Relaxed point defects in AlAsO4 (P2/c)

Each is one defect in a periodic cell, named by the atoms that it adds and removes. Nearby atoms may have rearranged, and its site needn't be the most stable one. Unless it was free, the lattice is the bulk crystal's, which may come from another functional.

One interstitial H atom (Al16As16HO64, charge +1), loosely relaxed in r2SCAN+rVV10:
97
Lattice="8.547 -5.2407 -0.1069 -8.547 -5.2407 0.1069 0.2001 -5.2407 -9.377" pbc="T T T"
O 3.509 -11.057 -9.083
O -0.937 -13.756 -8.953
O -5.052 -11.07 -8.963
O -0.772 -11.078 -9.012
O -0.94 -8.502 -8.951
O 3.348 -8.492 -9.006
O -0.797 -5.876 -9.049
O -5.258 -8.5 -8.858
As 0.112 -14.994 -8.259
As 4.462 -9.639 -8.259
Al -1.978 -12.306 -8.191
Al 2.356 -12.251 -8.246
As -4.103 -9.644 -8.151
As 0.182 -9.637 -8.211
Al -1.98 -7.098 -8.172
Al 2.322 -7.078 -8.237
O 1.288 -8.487 -7.452
O 5.575 -8.485 -7.504
O 1.157 -13.681 -7.409
O 1.147 -11.054 -7.371
O 5.405 -11.072 -7.438
O -2.995 -8.498 -7.394
O 1.125 -5.821 -7.397
O -3.136 -11.069 -7.323
H 0.26 -13.146 -7.056
O -0.821 -9.909 -6.668
O 3.454 -9.899 -6.733
O 3.296 -7.235 -6.665
O -0.839 -4.681 -6.692
O -0.863 -12.523 -6.642
O -5.113 -9.899 -6.629
O -5.264 -7.243 -6.557
O -0.98 -7.246 -6.609
Al 6.517 -8.695 -5.928
Al 2.282 -8.645 -5.887
As 4.405 -6.089 -5.907
As 0.166 -11.252 -5.812
Al -2.014 -8.657 -5.824
As -4.145 -6.086 -5.803
As 0.126 -6.098 -5.846
Al -6.241 -8.664 -5.744
O 5.552 -7.232 -5.193
O 1.25 -12.465 -5.108
O 5.35 -9.909 -5.087
O -3.037 -7.239 -5.055
O 1.246 -7.235 -5.109
O 1.083 -4.653 -5.051
O -3.191 -9.902 -4.99
O 1.095 -9.872 -5.02
O 3.406 -5.83 -4.386
O -0.871 -11.057 -4.332
O -1.031 -8.48 -4.259
O 3.249 -8.481 -4.315
O -5.152 -5.823 -4.279
O -0.876 -5.825 -4.333
O -1.027 -3.251 -4.277
O -5.292 -8.486 -4.196
As 4.344 -9.641 -3.559
Al 6.49 -7.08 -3.603
As -4.185 -9.647 -3.457
As 0.073 -9.614 -3.49
Al -2.064 -7.061 -3.483
Al 2.221 -7.066 -3.534
As 0.082 -4.4 -3.514
Al -6.32 -7.068 -3.427
O 1.189 -8.48 -2.751
O 5.463 -8.492 -2.825
O 5.315 -5.834 -2.753
O 1.192 -3.248 -2.768
O 1.036 -11.066 -2.701
O -3.081 -8.491 -2.714
O 1.036 -5.826 -2.694
O -3.246 -5.826 -2.636
O -0.925 -9.911 -1.985
O 3.191 -7.241 -1.962
O -0.925 -4.666 -1.99
O 3.356 -4.667 -2.045
O -5.355 -7.242 -1.86
O -1.081 -7.245 -1.915
O -5.208 -4.659 -1.927
O -1.083 -2.017 -1.933
Al 2.161 -8.655 -1.185
As 0.028 -6.09 -1.171
As 4.311 -6.093 -1.23
Al 2.174 -3.431 -1.2
As 0.037 -0.884 -1.205
Al -2.117 -8.66 -1.15
As -4.252 -6.087 -1.115
Al -2.114 -3.431 -1.148
O 5.401 -7.256 -0.474
O -3.139 -7.242 -0.37
O 1.136 -7.239 -0.402
O 0.984 -4.667 -0.351
O 5.265 -4.666 -0.405
O 1.137 -2.013 -0.425
O 0.971 -9.921 -0.345
O -3.3 -4.66 -0.293

One interstitial H atom (Al16As16HO64, charge -1), loosely relaxed in r2SCAN+rVV10:
97
Lattice="8.547 -5.2407 -0.1069 -8.547 -5.2407 0.1069 0.2001 -5.2407 -9.377" pbc="T T T"
O 3.496 -11.071 -9.097
O -0.944 -13.764 -8.984
O -5.045 -11.064 -8.966
O -0.798 -11.079 -9.044
O -0.924 -8.471 -8.986
O 3.32 -8.502 -9.014
O -0.767 -5.849 -9.028
O -5.24 -8.486 -8.881
As 4.416 -9.663 -8.267
As 0.162 -14.93 -8.234
Al -2.024 -12.322 -8.24
Al 2.298 -12.26 -8.246
As 0.182 -9.636 -8.181
Al -1.955 -7.083 -8.187
Al 2.317 -7.073 -8.227
As -4.1 -9.622 -8.148
O 1.244 -10.959 -7.553
O 5.491 -8.512 -7.538
O 1.195 -13.679 -7.42
O 5.391 -11.074 -7.445
O -3.017 -8.457 -7.408
O 1.297 -8.439 -7.448
O 1.147 -5.808 -7.387
O -3.141 -11.064 -7.344
H -0.162 -13.042 -7.019
O -1.082 -12.709 -6.776
O -0.867 -9.761 -6.769
O 3.444 -9.898 -6.708
O 3.303 -7.224 -6.658
O -0.838 -4.691 -6.691
O -5.103 -9.888 -6.626
O -5.259 -7.236 -6.571
O -0.986 -7.203 -6.612
Al 6.481 -8.706 -5.961
Al -1.979 -8.646 -5.853
Al 2.258 -8.636 -5.875
As 0.131 -6.075 -5.857
As 4.421 -6.079 -5.914
As -4.158 -6.089 -5.809
As 0.237 -11.284 -5.727
Al -6.246 -8.646 -5.74
O 5.559 -7.223 -5.19
O 5.357 -9.902 -5.091
O -3.036 -7.229 -5.062
O 1.251 -7.207 -5.106
O -3.171 -9.899 -5.009
O 1.092 -4.658 -5.046
O 1.134 -9.792 -4.922
O -7.147 -7.327 -4.889
O 3.424 -5.835 -4.387
O 3.271 -8.455 -4.313
O -1.026 -8.432 -4.26
O -5.131 -5.814 -4.262
O -0.88 -5.803 -4.341
O -1.018 -3.224 -4.297
O -5.238 -8.511 -4.181
O -0.937 -10.956 -4.118
As 4.356 -9.624 -3.567
Al 6.523 -7.045 -3.597
As -4.152 -9.656 -3.459
As 0.057 -9.598 -3.472
Al -2.054 -7.054 -3.493
Al 2.215 -7.055 -3.533
As 0.084 -4.379 -3.525
Al -6.283 -7.083 -3.389
O 5.476 -8.479 -2.828
O 1.069 -11.054 -2.652
O -3.057 -8.495 -2.712
O 1.188 -8.453 -2.731
O 1.027 -5.818 -2.705
O 5.321 -5.831 -2.741
O 1.2 -3.254 -2.747
O -3.242 -5.818 -2.637
O 3.197 -7.237 -1.97
O -0.944 -4.654 -2.022
O 3.362 -4.668 -2.046
O -0.894 -9.863 -1.912
O -1.09 -7.224 -1.923
O -5.198 -4.645 -1.93
O -1.072 -2.002 -1.915
O -5.336 -7.247 -1.845
Al -2.107 -8.667 -1.153
Al 2.156 -8.643 -1.187
As 0.019 -6.069 -1.168
As 4.31 -6.087 -1.229
Al -2.093 -3.414 -1.151
Al 2.157 -3.439 -1.194
As 0.048 -0.858 -1.184
As -4.25 -6.07 -1.118
O 5.409 -7.244 -0.481
O -3.16 -7.25 -0.396
O 1.132 -7.235 -0.432
O 5.253 -4.668 -0.41
O 0.948 -4.63 -0.41
O 1.152 -1.995 -0.419
O 1.007 -9.908 -0.327
O -3.298 -4.65 -0.299

One interstitial H atom (Al16As16HO64, atomic moments summing to 0.9 μB), loosely relaxed in r2SCAN+rVV10:
97
Lattice="8.547 -5.2407 -0.1069 -8.547 -5.2407 0.1069 0.2001 -5.2407 -9.377" pbc="T T T"
O 3.498 -11.064 -9.088
O -0.942 -13.756 -8.97
O -5.046 -11.063 -8.965
O -0.787 -11.075 -9.029
O -0.932 -8.48 -8.967
O 3.334 -8.493 -9.011
O -0.774 -5.851 -9.034
O -5.238 -8.487 -8.877
As 4.435 -9.65 -8.265
As 0.158 -14.942 -8.24
Al -2.01 -12.315 -8.225
Al 2.316 -12.269 -8.242
As -4.098 -9.629 -8.151
As 0.181 -9.631 -8.197
Al -1.963 -7.079 -8.179
Al 2.321 -7.071 -8.232
O 1.191 -11.007 -7.461
O 1.296 -8.46 -7.45
O 5.531 -8.499 -7.524
O 1.193 -13.687 -7.425
O 5.395 -11.07 -7.44
O -3.001 -8.472 -7.403
O 1.14 -5.815 -7.389
O -3.131 -11.064 -7.336
H -0.089 -13.051 -7.015
O -0.985 -12.635 -6.723
O 3.447 -9.894 -6.72
O -0.839 -9.823 -6.715
O 3.305 -7.225 -6.664
O -0.838 -4.684 -6.692
O -5.102 -9.89 -6.628
O -5.263 -7.236 -6.563
O -0.983 -7.22 -6.61
Al 6.495 -8.704 -5.946
Al 2.279 -8.626 -5.883
As 0.129 -6.079 -5.854
As 4.418 -6.077 -5.915
As 0.226 -11.227 -5.756
Al -6.258 -8.65 -5.754
Al -1.997 -8.643 -5.838
As -4.155 -6.085 -5.805
O 5.563 -7.219 -5.197
O 5.352 -9.902 -5.09
O -3.038 -7.229 -5.058
O 1.25 -7.215 -5.108
O 1.322 -12.51 -5.05
O -3.18 -9.894 -5
O 1.124 -9.817 -4.963
O 1.088 -4.651 -5.047
O 3.418 -5.828 -4.39
O 3.264 -8.46 -4.314
O -1.028 -8.449 -4.257
O -5.144 -5.816 -4.27
O -0.879 -5.81 -4.337
O -1.023 -3.233 -4.289
O -0.895 -10.996 -4.216
O -5.273 -8.494 -4.196
As 4.351 -9.628 -3.565
Al 6.508 -7.056 -3.601
As -4.173 -9.643 -3.462
As 0.062 -9.596 -3.468
Al -2.06 -7.052 -3.488
Al 2.219 -7.051 -3.535
As 0.081 -4.385 -3.52
Al -6.303 -7.073 -3.408
O 5.47 -8.479 -2.828
O 1.194 -3.247 -2.757
O 1.053 -11.052 -2.671
O -3.072 -8.487 -2.715
O 1.19 -8.458 -2.74
O 1.031 -5.816 -2.7
O 5.318 -5.826 -2.75
O -3.246 -5.816 -2.638
O 3.196 -7.234 -1.969
O -0.936 -4.654 -2.006
O 3.358 -4.662 -2.047
O -0.914 -9.881 -1.944
O -5.347 -7.239 -1.854
O -1.088 -7.229 -1.92
O -5.201 -4.646 -1.931
O -1.077 -2.002 -1.922
Al -2.114 -8.661 -1.151
Al 2.162 -8.643 -1.188
As 0.022 -6.076 -1.17
As 4.31 -6.085 -1.229
Al 2.164 -3.431 -1.197
As 0.043 -0.865 -1.186
As -4.253 -6.074 -1.118
Al -2.103 -3.416 -1.149
O 5.409 -7.243 -0.478
O -3.153 -7.244 -0.388
O 1.133 -7.233 -0.421
O 5.257 -4.664 -0.408
O 0.966 -4.646 -0.377
O 1.147 -2.001 -0.421
O 0.994 -9.908 -0.342
O -3.297 -4.651 -0.299
